Relaxed structures: Sb(0001) on SiO2(110) (rutile structure)

The metal film is strained to fit the substrate, and the learned potential PET-MAD placed it. DFT then relaxed the substrate's upper half and the film's two nearest planes, with the rest of the film rigid.

The substrate's slab alone (108 O and 54 Si atoms), relaxed in r2SCAN+rVV10:
162
Lattice="-5.9049 -5.3358 0 11.8098 -13.3395 0 0 0 31.048" pbc="T T F"
O 2.953 -13.343 5.5
O 8.857 -13.343 5.5
O 2.953 -10.675 5.5
O 8.857 -10.675 5.5
O -2.952 -8.007 5.5
O 2.953 -8.007 5.5
O -2.952 -5.339 5.5
O 2.953 -5.339 5.5
O -2.952 -2.671 5.5
O 4.817 -17.343 6.538
O 6.994 -17.343 6.539
Si 2.953 -14.677 6.499
O 4.817 -14.676 6.538
O 6.994 -14.675 6.539
Si 8.858 -14.677 6.499
O 1.089 -12.008 6.539
Si 2.953 -12.009 6.499
O 4.817 -12.008 6.538
O 6.994 -12.008 6.539
Si 8.858 -12.009 6.499
O -1.088 -9.34 6.538
O 1.089 -9.34 6.539
Si 2.953 -9.341 6.499
O 4.817 -9.34 6.538
O 6.994 -9.34 6.539
Si -2.952 -6.673 6.499
O -1.088 -6.672 6.538
O 1.089 -6.672 6.539
Si 2.953 -6.673 6.499
O 4.817 -6.672 6.538
Si -2.952 -4.005 6.499
O -1.088 -4.004 6.538
O 1.089 -4.004 6.539
Si 2.953 -4.005 6.499
O -1.088 -1.336 6.538
O 1.089 -1.336 6.539
Si 5.905 -16.009 6.781
Si 5.905 -13.341 6.781
Si 0.001 -10.674 6.781
Si 5.905 -10.674 6.781
Si 0.001 -8.006 6.781
Si 5.905 -8.006 6.781
Si 0.001 -5.338 6.781
Si 0 -2.67 6.781
Si 0 -0.002 6.781
O 2.953 -13.34 7.809
O 8.858 -13.34 7.809
O 2.953 -10.672 7.809
O 8.858 -10.672 7.809
O -2.952 -8.005 7.809
O 2.953 -8.005 7.809
O -2.952 -5.337 7.809
O 2.953 -5.337 7.809
O -2.952 -2.669 7.809
O 5.905 -16.008 8.478
O 5.905 -13.34 8.478
O 0 -10.672 8.478
O 5.905 -10.672 8.478
O 0 -8.004 8.478
O 5.905 -8.004 8.478
O 0 -5.336 8.478
O 0 -2.668 8.478
O 0 -0.001 8.478
Si 5.905 -17.341 9.617
O 4.099 -14.674 9.617
Si 5.905 -14.674 9.617
O 7.71 -14.674 9.617
O 10.004 -14.674 9.617
Si 2.952 -13.34 9.617
Si 8.857 -13.34 9.617
O 1.806 -12.006 9.617
O 4.099 -12.006 9.617
Si 5.905 -12.006 9.617
O 7.711 -12.006 9.617
O 10.004 -12.006 9.617
Si 2.952 -10.672 9.617
Si 8.857 -10.672 9.617
O -1.806 -9.338 9.617
Si 0 -9.338 9.617
O 1.806 -9.338 9.617
O 4.099 -9.338 9.617
Si 5.905 -9.338 9.617
O 7.71 -9.338 9.617
Si -2.952 -8.004 9.617
Si 2.952 -8.004 9.617
O -4.099 -6.67 9.617
O -1.806 -6.67 9.617
Si 0 -6.67 9.617
O 1.806 -6.67 9.617
O 4.099 -6.67 9.617
Si 5.905 -6.67 9.617
Si -2.953 -5.336 9.617
Si 2.952 -5.336 9.617
O -4.099 -4.002 9.617
O -1.806 -4.002 9.617
Si 0 -4.002 9.617
O 1.806 -4.002 9.617
Si -2.953 -2.668 9.617
Si 0 -1.334 9.617
O 5.905 -16.008 10.756
O 5.905 -13.34 10.756
O 0 -10.672 10.756
O 5.905 -10.672 10.756
O 0 -8.004 10.756
O 5.905 -8.004 10.756
O 0 -5.336 10.756
O 0 -2.668 10.756
O 0 0 10.756
O 2.952 -13.34 11.425
O 8.857 -13.34 11.425
O 2.952 -10.672 11.425
O 8.857 -10.672 11.425
O -2.953 -8.005 11.425
O 2.952 -8.005 11.425
O -2.952 -5.337 11.425
O 2.952 -5.337 11.425
O -2.953 -2.669 11.425
Si 5.905 -16.009 12.453
Si 5.905 -13.341 12.453
Si 0 -10.673 12.453
Si 5.905 -10.673 12.453
Si 0 -8.005 12.453
Si 5.905 -8.005 12.453
Si 0 -5.337 12.453
Si 0 -2.67 12.453
Si 0 -0.002 12.453
O 4.816 -17.343 12.696
O 6.994 -17.343 12.696
Si 2.953 -14.676 12.735
O 4.816 -14.675 12.696
O 6.994 -14.675 12.696
Si 8.857 -14.676 12.735
O 1.089 -12.007 12.696
Si 2.953 -12.008 12.735
O 4.816 -12.007 12.696
O 6.994 -12.007 12.696
Si 8.857 -12.008 12.735
O -1.089 -9.339 12.696
O 1.089 -9.339 12.696
Si 2.953 -9.34 12.735
O 4.816 -9.339 12.696
O 6.994 -9.339 12.696
Si -2.952 -6.672 12.735
O -1.089 -6.671 12.696
O 1.089 -6.671 12.696
Si 2.953 -6.672 12.735
O 4.816 -6.671 12.696
Si -2.952 -4.005 12.735
O -1.089 -4.003 12.696
O 1.089 -4.003 12.696
Si 2.953 -4.005 12.735
O -1.089 -1.336 12.696
O 1.089 -1.336 12.696
O 2.953 -13.342 13.734
O 8.857 -13.342 13.734
O 2.953 -10.674 13.734
O 8.857 -10.674 13.734
O -2.952 -8.007 13.734
O 2.953 -8.007 13.734
O -2.952 -5.339 13.734
O 2.953 -5.339 13.734
O -2.952 -2.671 13.734

The strained film alone (48 Sb atoms), relaxed in r2SCAN+rVV10:
48
Lattice="-5.9049 -5.3358 0 11.8098 -13.3395 0 0 0 31.048" pbc="T T F"
Sb 3.601 -15.691 16.089
Sb 8.029 -14.69 16.089
Sb 0.648 -12.356 16.089
Sb 5.077 -11.355 16.089
Sb -2.304 -9.021 16.089
Sb 2.124 -8.02 16.089
Sb -5.257 -5.686 16.089
Sb -0.828 -4.686 16.089
Sb 5.562 -13.91 17.526
Sb 9.991 -12.91 17.526
Sb 2.61 -10.576 17.526
Sb 7.039 -9.575 17.526
Sb -0.342 -7.241 17.526
Sb 4.086 -6.24 17.526
Sb -3.295 -3.906 17.526
Sb 1.134 -2.905 17.526
Sb 5.977 -16.515 19.728
Sb 3.025 -13.18 19.728
Sb 7.453 -12.18 19.728
Sb 0.072 -9.845 19.728
Sb 4.501 -8.845 19.728
Sb -2.88 -6.511 19.728
Sb 1.548 -5.51 19.728
Sb -1.404 -2.175 19.728
Sb 3.517 -15.737 21.238
Sb 7.946 -14.737 21.238
Sb 0.564 -12.402 21.238
Sb 4.993 -11.402 21.238
Sb -2.388 -9.067 21.238
Sb 2.041 -8.067 21.238
Sb -5.341 -5.732 21.238
Sb -0.912 -4.732 21.238
Sb 5.485 -13.959 23.509
Sb 9.914 -12.958 23.509
Sb 2.533 -10.624 23.509
Sb 6.961 -9.623 23.509
Sb -0.42 -7.289 23.509
Sb 4.009 -6.288 23.509
Sb -3.372 -3.954 23.509
Sb 1.056 -2.953 23.509
Sb 5.977 -16.515 25.02
Sb 3.025 -13.18 25.02
Sb 7.453 -12.18 25.02
Sb 0.072 -9.845 25.02
Sb 4.501 -8.845 25.02
Sb -2.88 -6.511 25.02
Sb 1.548 -5.51 25.02
Sb -1.404 -2.175 25.02
